Relaxed crystal structures

Hg2IF (P-421m), relaxed in r2SCAN+rVV10:
{"group": "P-42_1m", "cell": {"a": 5.247, "c": 8.247}, "sites": [["F", "2a", 0, 0, 0], ["Hg", "4e", 0.1737, 0.6737, 0.184], ["I", "2c", 0, 0.5, 0.6463]]}

Hg2ICl (P-421m), relaxed in r2SCAN+rVV10:
{"group": "P-42_1m", "cell": {"a": 5.429, "c": 8.822}, "sites": [["I", "2a", 0, 0, 0], ["Hg", "4e", 0.172, 0.672, 0.2649], ["Cl", "2c", 0, 0.5, 0.6452]]}

Cd2PCl (P-4m2), relaxed in r2SCAN+rVV10:
{"group": "P-4m2", "cell": {"a": 4.445, "c": 5.417}, "sites": [["Cd", "2g", 0, 0.5, 0.2003], ["P", "1a", 0, 0, 0], ["Cl", "1c", 0.5, 0.5, 0.5]]}

CaHgTe2 (P-421m), relaxed in r2SCAN+rVV10:
{"group": "P-42_1m", "cell": {"a": 7.26, "c": 4.736}, "sites": [["Hg", "2a", 0, 0, 0], ["Te", "4e", 0.2053, 0.7053, 0.2899], ["Ca", "2c", 0, 0.5, 0.7952]]}

AgInI2 (P-421m), relaxed in r2SCAN+rVV10:
{"group": "P-42_1m", "cell": {"a": 7.543, "c": 5.399}, "sites": [["Ag", "2a", 0, 0, 0], ["I", "4e", 0.1972, 0.6972, 0.1962], ["In", "2c", 0, 0.5, 0.6929]]}

KAgI2 (P-421m), relaxed in r2SCAN+rVV10:
{"group": "P-42_1m", "cell": {"a": 7.579, "c": 5.446}, "sites": [["Ag", "2a", 0, 0, 0], ["I", "4e", 0.1985, 0.6985, 0.1932], ["K", "2c", 0, 0.5, 0.6836]]}

MgCdTe2 (P-421m), relaxed in r2SCAN+rVV10:
{"group": "P-42_1m", "cell": {"a": 7.096, "c": 4.434}, "sites": [["Cd", "2a", 0, 0, 0], ["Te", "4e", 0.2005, 0.7005, 0.2878], ["Mg", "2c", 0, 0.5, 0.7812]]}

AgBr (P-421m), relaxed in r2SCAN:
{"group": "P-42_1m", "cell": {"a": 6.932, "c": 4.188}, "sites": [["Ag", "2a", 0, 0, 0], ["Br", "4e", 0.2014, 0.7014, 0.2771], ["Ag", "2c", 0, 0.5, 0.7724]]}

AgI (P-421m), relaxed in r2SCAN+rVV10:
{"group": "P-42_1m", "cell": {"a": 7.225, "c": 4.451}, "sites": [["Ag", "2a", 0, 0, 0], ["I", "4e", 0.2028, 0.7028, 0.2817], ["Ag", "2c", 0, 0.5, 0.7851]]}

CaCdTe2 (P-421m), relaxed in r2SCAN:
{"group": "P-42_1m", "cell": {"a": 7.357, "c": 4.78}, "sites": [["Cd", "2a", 0, 0, 0], ["Te", "4e", 0.2039, 0.7039, 0.2659], ["Ca", "2c", 0, 0.5, 0.765]]}

LiAgAt2 (P-421m), relaxed in r2SCAN:
{"group": "P-42_1m", "cell": {"a": 7.413, "c": 4.664}, "sites": [["Ag", "2a", 0, 0, 0], ["At", "4e", 0.2054, 0.7054, 0.2796], ["Li", "2c", 0, 0.5, 0.7967]]}

RaTe3 (P-421m), relaxed in r2SCAN+rVV10:
{"group": "P-42_1m", "cell": {"a": 8.083, "c": 4.51}, "sites": [["Ra", "2a", 0, 0, 0], ["Te", "4e", 0.1975, 0.6975, 0.4957], ["Te", "2c", 0, 0.5, 0.1283]]}

PbSe3 (P-421m), relaxed in r2SCAN:
{"group": "P-42_1m", "cell": {"a": 7.254, "c": 3.968}, "sites": [["Pb", "2a", 0, 0, 0], ["Se", "4e", 0.1956, 0.6956, 0.543], ["Se", "2c", 0, 0.5, 0.2163]]}

KNaSe2 (P-421m), relaxed in r2SCAN+rVV10:
{"group": "P-42_1m", "cell": {"a": 6.587, "c": 6.155}, "sites": [["Na", "2a", 0, 0, 0], ["Se", "4e", 0.1287, 0.6287, 0.1897], ["K", "2c", 0, 0.5, 0.6765]]}

AgBr (P-421m), relaxed in r2SCAN+rVV10:
{"group": "P-42_1m", "cell": {"a": 6.877, "c": 4.093}, "sites": [["Ag", "2a", 0, 0, 0], ["Br", "4e", 0.2037, 0.7037, 0.2912], ["Ag", "2c", 0, 0.5, 0.792]]}

AgBr (P63/mmc), relaxed in r2SCAN+rVV10:
{"group": "P6_3/mmc", "cell": {"a": 4.17, "c": 6.316}, "sites": [["Ag", "2a", 0, 0, 0], ["Br", "2c", "1/3", "2/3", 0.25]]}

RaTe3 (P4bm), relaxed in r2SCAN+rVV10:
{"group": "P4bm", "cell": {"a": 8.143, "c": 4.345}, "sites": [["Ra", "2a", 0, 0, 0], ["Te", "4c", 0.1868, 0.6868, 0.4976], ["Te", "2b", 0, 0.5, 0.0314]]}

RaTe3 (P42/ncm), relaxed in r2SCAN+rVV10:
{"group": "P4_2/ncm", "origin": 2, "cell": {"a": 7.984, "c": 9.504}, "sites": [["Ra", "4a", 0.75, 0.25, 0], ["Te", "8i", 0.4616, 0.4616, 0.2555], ["Te", "4e", 0.25, 0.25, 0.4083]]}
